Relaxed structures from a DFT study of the 180° domain wall on (010) in polar orthorhombic (Pca21) Hf0.5Zr0.5O2

They can include metastable forms and reference structures, such as a clean host or a free molecule. Learned potentials proposed many of the starting structures, and made any amorphous part.

The unit cell (Hf0.5Zr0.5O2), relaxed in r2SCAN+rVV10:
{"group": "Pc", "cell": {"a": 5.132, "b": 4.938, "c": 5.146, "beta": 90.0}, "sites": [["Hf", "2a", 0.9994, 0.27, 0.5342], ["O", "2a", 0.1306, 0.0734, 0.869], ["O", "2a", 0.2473, 0.4557, 0.2398], ["O", "2a", 0.6329, 0.0785, 0.6256], ["O", "2a", 0.7505, 0.4551, 0.2624], ["Zr", "2a", 0.4993, 0.2684, 0.969]]}

The unit cell (Hf0.5Zr0.5O2), relaxed in LDA:
{"group": "Pc", "cell": {"a": 5.087, "b": 4.897, "c": 5.094, "beta": 90.0}, "sites": [["Hf", "2a", 0.9995, 0.2704, 0.5345], ["O", "2a", 0.1322, 0.0736, 0.8691], ["O", "2a", 0.2458, 0.4553, 0.2402], ["O", "2a", 0.6344, 0.0786, 0.6259], ["O", "2a", 0.7486, 0.4545, 0.262], ["Zr", "2a", 0.4994, 0.2688, 0.9683]]}

The unit cell (Hf0.5Zr0.5O2), relaxed in HSE06:
{"group": "Pc", "cell": {"a": 5.137, "b": 4.944, "c": 5.151, "beta": 90.0}, "sites": [["Hf", "2a", 0.9973, 0.269, 0.5336], ["O", "2a", 0.1351, 0.0709, 0.8662], ["O", "2a", 0.2461, 0.458, 0.2373], ["O", "2a", 0.6364, 0.0736, 0.6297], ["O", "2a", 0.7478, 0.4584, 0.2644], ["Zr", "2a", 0.4972, 0.2677, 0.9688]]}

The unit cell (Hf0.5Zr0.5O2), relaxed in r2SCAN:
{"group": "Pc", "cell": {"a": 5.144, "b": 4.95, "c": 5.16, "beta": 90.0}, "sites": [["Hf", "2a", 0.9985, 0.2695, 0.534], ["O", "2a", 0.1324, 0.0714, 0.8672], ["O", "2a", 0.2463, 0.457, 0.2383], ["O", "2a", 0.6348, 0.0764, 0.6273], ["O", "2a", 0.7495, 0.4565, 0.2639], ["Zr", "2a", 0.4985, 0.268, 0.9692]]}

The unit cell (Hf0.5Zr0.5O2), relaxed in PBEsol:
{"group": "Pc", "cell": {"a": 5.126, "b": 4.933, "c": 5.137, "beta": 90.0}, "sites": [["Hf", "2a", 0.9993, 0.2699, 0.5344], ["O", "2a", 0.1325, 0.0731, 0.8685], ["O", "2a", 0.2461, 0.4558, 0.2391], ["O", "2a", 0.6344, 0.0772, 0.6268], ["O", "2a", 0.7486, 0.4554, 0.2628], ["Zr", "2a", 0.4992, 0.2685, 0.9684]]}
